Relaxed structures: P21/m HfSe3(001) on P4mm BaTiO3(100)

5 cells of HfSe3(001) on 6 of BaTiO3(100), with [1-20] along [021]; the film is strained by −0.4% and −3.4% in the plane and +1.9% along its normal. The learned potential PET-MAD placed the film on the substrate, for up to three pairs of terminations. DFT then relaxed up to 6 Å on each side of the interface, with the rest of the substrate held and the rest of the film rigid, and the same atoms of each slab alone.

The strained slab of P21/m HfSe3(001) alone (30 Hf and 90 Se atoms), relaxed in r2SCAN+rVV10:
120
Lattice="7.9523 4.0379 0 -7.9523 8.0758 0 0 0 40.32" pbc="T T F"
Se 0.882 0.447 7.431
Se -1.237 1.484 7.434
Se 2.472 3.677 7.431
Se 0.353 4.714 7.434
Se -2.299 6.1 7.431
Se 4.063 6.907 7.431
Se -4.418 7.137 7.434
Se 1.944 7.944 7.434
Se -0.709 9.33 7.431
Se -2.828 10.367 7.434
Hf 0.619 2.58 9.081
Hf -4.153 5.002 9.081
Hf 2.209 5.81 9.081
Hf -2.562 8.233 9.081
Hf -0.972 11.463 9.081
Se -1.767 3.791 10.049
Se 4.595 4.598 10.049
Se -0.176 7.021 10.049
Se -4.948 9.444 10.049
Se 1.414 10.251 10.049
Se -0.177 0.965 11.079
Se 1.414 4.195 11.079
Se -3.358 6.618 11.079
Se 3.004 7.425 11.079
Se -1.767 9.848 11.079
Hf 3.8 2.982 12.045
Hf -0.971 5.404 12.045
Hf 5.39 6.212 12.045
Hf -5.743 7.827 12.045
Hf 0.619 8.635 12.045
Se 1.973 1.968 13.696
Se -0.751 3.207 13.713
Se 5.611 4.014 13.713
Se -2.799 4.391 13.696
Se 3.563 5.198 13.696
Se -5.522 5.629 13.713
Se 0.84 6.437 13.713
Se -1.208 7.621 13.696
Se -3.932 8.86 13.713
Se 0.382 10.851 13.696
Se -0.103 1.006 17.006
Se 3.529 3.044 17.024
Se 1.488 4.236 17.006
Se -1.242 5.466 17.024
Se 5.12 6.274 17.024
Se -3.284 6.659 17.006
Se 3.078 7.466 17.006
Se -6.013 7.889 17.024
Se 0.348 8.697 17.024
Se -1.693 9.889 17.006
Hf 1.707 2.026 18.678
Hf -3.064 4.449 18.678
Hf 3.297 5.256 18.678
Hf -1.474 7.679 18.678
Hf 0.116 10.909 18.678
Se -0.674 3.236 19.646
Se 5.688 4.044 19.646
Se -5.445 5.659 19.646
Se 0.917 6.466 19.646
Se -3.855 8.889 19.646
Se 2.506 3.639 20.673
Se -2.265 6.062 20.673
Se 4.097 6.87 20.673
Se -7.036 8.485 20.673
Se -0.674 9.293 20.673
Hf -1.47 1.619 21.644
Hf 0.121 4.85 21.644
Hf -4.651 7.272 21.644
Hf 1.711 8.08 21.644
Hf -3.06 10.503 21.644
Se 0.341 2.652 23.311
Se 6.703 3.46 23.311
Se -1.706 3.836 23.295
Se 4.656 4.643 23.295
Se -4.43 5.075 23.311
Se 1.932 5.882 23.311
Se -0.116 7.066 23.295
Se -2.84 8.305 23.311
Se -4.887 9.489 23.295
Se 1.475 10.296 23.295
Se 4.622 2.489 26.623
Se 2.58 3.681 26.605
Se -0.15 4.912 26.623
Se 6.212 5.719 26.623
Se -2.191 6.104 26.605
Se 4.171 6.912 26.605
Se -4.921 7.334 26.623
Se 1.441 8.142 26.623
Se -6.963 8.527 26.605
Se -0.601 9.334 26.605
Hf 2.799 1.471 28.277
Hf -1.972 3.894 28.277
Hf 4.39 4.702 28.277
Hf -0.382 7.124 28.277
Hf 1.209 10.355 28.277
Se 0.418 2.684 29.248
Se 6.78 3.492 29.248
Se -4.354 5.107 29.248
Se 2.008 5.915 29.248
Se -2.763 8.338 29.248
Se 3.598 3.086 30.27
Se -1.173 5.508 30.27
Se 5.189 6.316 30.27
Se -5.945 7.931 30.27
Se 0.417 8.739 30.27
Hf -0.379 1.069 31.251
Hf 1.211 4.299 31.251
Hf -3.56 6.722 31.251
Hf 2.802 7.53 31.251
Hf -1.97 9.952 31.251
Se 1.472 2.16 32.898
Se -0.646 3.216 32.89
Se 5.715 4.024 32.89
Se -3.3 4.582 32.898
Se 3.062 5.39 32.898
Se -5.418 5.639 32.89
Se 0.944 6.446 32.89
Se -1.709 7.813 32.898
Se -3.827 8.869 32.89
Se -0.119 11.043 32.898

The interface (30 Ba, 30 Hf, 90 O, 90 Se and 30 Ti atoms), relaxed in r2SCAN+rVV10:
270
Lattice="7.9523 4.0379 0 -7.9523 8.0758 0 0 0 60.48" pbc="T T F"
Ba 0.01 0.02 7.146
O 1.981 1.968 7.101
Ba -3.967 4.058 7.146
Ba 0.01 4.058 7.146
Ba 3.986 4.058 7.146
O -1.995 6.006 7.101
O 1.981 6.006 7.101
O 5.957 6.006 7.101
Ba -3.967 8.096 7.146
Ba 0.01 8.096 7.146
O -1.995 10.044 7.101
O 1.981 10.044 7.101
O -0.009 1.98 9.011
Ti -1.972 2.074 8.994
Ti 2.004 2.074 8.994
O -1.99 3.969 9.004
O 1.986 3.969 9.004
O 5.962 3.969 9.004
O -3.985 6.018 9.011
O -0.009 6.018 9.011
O 3.968 6.018 9.011
Ti -5.949 6.112 8.994
Ti -1.972 6.112 8.994
Ti 2.004 6.112 8.994
O -5.966 8.007 9.004
O -1.99 8.007 9.004
O 1.986 8.007 9.004
O -3.985 10.056 9.011
O -0.008 10.056 9.011
Ti -1.972 10.15 8.994
O 1.986 1.972 11.041
O -1.99 6.01 11.041
O 1.986 6.01 11.041
O 5.962 6.01 11.041
O -1.99 10.048 11.041
O 1.986 10.048 11.041
Ba 0.004 0.014 11.051
Ba -3.973 4.052 11.051
Ba 0.004 4.052 11.051
Ba 3.98 4.052 11.051
Ba -3.973 8.089 11.051
Ba 0.004 8.089 11.051
O 0 1.974 13.011
Ti -1.988 2.087 13.011
Ti 1.988 2.087 13.011
O -1.988 3.953 13.011
O 1.988 3.953 13.011
O 5.964 3.953 13.011
O -3.976 6.012 13.011
O 0 6.012 13.011
O 3.976 6.012 13.011
Ti -5.964 6.125 13.011
Ti -1.988 6.125 13.011
Ti 1.988 6.125 13.011
O -5.964 7.991 13.011
O -1.988 7.991 13.011
O 1.988 7.991 13.011
O -3.976 10.05 13.011
O 0 10.05 13.011
Ti -1.988 10.163 13.011
Ba 0 0.013 14.999
O 1.988 1.974 14.999
Ba -3.976 4.051 14.999
Ba 0 4.051 14.999
Ba 3.976 4.051 14.999
O -1.988 6.012 14.999
O 1.988 6.012 14.999
O 5.964 6.012 14.999
Ba -3.976 8.088 14.999
Ba 0 8.088 14.999
O -1.988 10.05 14.999
O 1.988 10.05 14.999
O 0 1.974 16.988
Ti -1.988 2.087 16.988
Ti 1.988 2.087 16.988
O -1.988 3.953 16.988
O 1.988 3.953 16.988
O 5.964 3.953 16.988
O -3.976 6.012 16.988
O 0 6.012 16.988
O 3.976 6.012 16.988
Ti -5.964 6.125 16.988
Ti -1.988 6.125 16.988
Ti 1.988 6.125 16.988
O -5.964 7.991 16.988
O -1.988 7.991 16.988
O 1.988 7.991 16.988
O -3.976 10.05 16.988
O 0 10.05 16.988
Ti -1.988 10.163 16.988
Ba 0 0.013 18.976
O 1.988 1.974 18.976
Ba -3.976 4.051 18.976
Ba 0 4.051 18.976
Ba 3.976 4.051 18.976
O -1.988 6.012 18.976
O 1.988 6.012 18.976
O 5.964 6.012 18.976
Ba -3.976 8.088 18.976
Ba 0 8.088 18.976
O -1.988 10.05 18.976
O 1.988 10.05 18.976
Ti -2.05 2.101 20.948
Ti 1.92 2.103 20.948
Ti -6.031 6.139 20.947
Ti -2.053 6.14 20.948
Ti 1.92 6.14 20.941
Ti -2.05 10.176 20.94
O 0.042 1.966 20.956
O -1.971 3.938 20.959
O 2.003 3.942 20.956
O 5.983 3.937 20.958
O -3.933 6.004 20.962
O 0.042 6.005 20.957
O 4.021 6.004 20.963
O -5.949 7.978 20.957
O -1.97 7.977 20.958
O 2.004 7.978 20.956
O -3.931 10.043 20.962
O 0.041 10.041 20.957
O 1.997 1.973 22.948
O 1.998 6.01 22.945
O 2.001 10.043 22.949
Ba -0.028 4.049 23.028
Ba 3.963 4.047 23.017
Ba 7.939 4.046 23.034
O -1.958 6.002 22.956
O 6.002 5.997 22.955
Ba -4.001 8.086 23.018
Ba -0.016 8.084 23.033
Ba 3.96 8.08 23.024
O -1.955 10.03 22.952
Ti 1.912 2.126 24.834
Ti -6.03 6.147 24.833
Ti -2.077 6.136 24.841
Ti 1.909 6.134 24.817
Ti 5.892 6.127 24.842
Ti -2.068 10.157 24.821
O -1.953 3.878 24.936
O 2.021 3.93 24.888
O 6.014 3.865 24.917
O -3.903 5.975 24.908
O 4.065 5.957 24.919
O -5.925 7.945 24.909
O -1.966 7.929 24.934
O 2.048 7.93 24.911
O -3.905 10.018 24.911
O 0.094 1.942 24.973
O 0.08 5.98 24.963
O 0.097 9.997 24.971
Se 5.879 5.199 27.827
Se -2.503 5.351 27.845
Se 2.24 2.836 27.857
Se -5.271 6.718 27.878
Se -0.397 4.3 28.021
Se 3.732 6.16 28.043
Se 1.139 7.531 27.965
Se -7.38 7.776 28.02
Se -0.969 8.583 27.952
Se -3.565 9.949 28.04
Hf -2.306 3.231 29.588
Hf 4.061 4.017 29.593
Hf -0.71 6.452 29.595
Hf -5.478 8.84 29.597
Hf 0.872 9.662 29.6
Se 0.083 1.998 30.557
Se 1.675 5.223 30.565
Se -3.101 7.642 30.559
Se 3.269 8.468 30.558
Se -1.509 10.888 30.565
Se 3.253 2.407 31.587
Se -1.512 4.828 31.594
Se 4.867 5.631 31.583
Se -6.278 7.246 31.601
Se 0.082 8.055 31.605
Hf 0.878 3.612 32.557
Hf 7.24 4.42 32.557
Hf -3.893 6.035 32.557
Hf 2.469 6.843 32.557
Hf -2.303 9.266 32.557
Se 1.099 1.415 34.224
Se -0.949 2.599 34.208
Se 5.413 3.406 34.208
Se -3.673 3.837 34.224
Se 2.689 4.645 34.224
Se 0.641 5.829 34.208
Se -2.082 7.068 34.224
Se -4.13 8.252 34.208
Se 2.232 9.059 34.208
Se -0.492 10.298 34.224
Se 3.337 2.444 37.518
Se 0.607 3.675 37.536
Se 6.969 4.482 37.536
Se -1.434 4.867 37.518
Se 4.928 5.675 37.518
Se -4.164 6.097 37.536
Se 2.198 6.905 37.536
Se -6.205 7.29 37.518
Se 0.156 8.097 37.518
Se -2.574 9.328 37.536
Hf -1.215 2.657 39.19
Hf 5.147 3.464 39.19
Hf 0.376 5.887 39.19
Hf -4.396 8.31 39.19
Hf 1.966 9.117 39.19
Se 1.176 1.444 40.158
Se -3.596 3.867 40.158
Se 2.766 4.675 40.158
Se -2.005 7.097 40.158
Se -0.415 10.328 40.158
Se -0.415 4.27 41.185
Se 5.946 5.078 41.185
Se -5.187 6.693 41.185
Se 1.175 7.501 41.185
Se -3.596 9.924 41.185
Hf 1.97 3.058 42.156
Hf -2.801 5.481 42.156
Hf 3.561 6.288 42.156
Hf -7.572 7.903 42.156
Hf -1.211 8.711 42.156
Se 0.143 2.044 43.807
Se -2.58 3.283 43.823
Se 3.781 4.09 43.823
Se 1.734 5.274 43.807
Se -0.99 6.513 43.823
Se -3.038 7.697 43.807
Se 3.324 8.505 43.807
Se -5.761 8.936 43.823
Se 0.601 9.743 43.823
Se -1.447 10.927 43.807
Se 1.7 3.12 47.135
Se -0.342 4.312 47.116
Se 6.02 5.12 47.116
Se -3.072 5.543 47.135
Se 3.29 6.35 47.135
Se -5.113 6.735 47.116
Se 1.249 7.543 47.116
Se -7.843 7.965 47.135
Se -1.481 8.773 47.135
Se -3.523 9.965 47.116
Hf -0.122 2.102 48.789
Hf 1.468 5.332 48.789
Hf -3.304 7.755 48.789
Hf 3.058 8.563 48.789
Hf -1.713 10.986 48.789
Se -2.504 3.315 49.76
Se 3.858 4.123 49.76
Se -0.914 6.546 49.76
Se -5.685 8.969 49.76
Se 0.677 9.776 49.76
Se 0.676 3.716 50.781
Se 7.038 4.524 50.781
Se -4.095 6.139 50.781
Se 2.267 6.947 50.781
Se -2.505 9.37 50.781
Hf 3.061 2.507 51.763
Hf -1.711 4.93 51.763
Hf 4.651 5.738 51.763
Hf -6.482 7.353 51.763
Hf -0.12 8.161 51.763
Se 1.203 1.424 53.402
Se -1.45 2.79 53.41
Se 4.912 3.598 53.41
Se -3.568 3.847 53.402
Se 2.793 4.654 53.402
Se 0.14 6.021 53.41
Se -1.978 7.077 53.402
Se -4.631 8.444 53.41
Se 1.731 9.251 53.41
Se -0.387 10.307 53.402
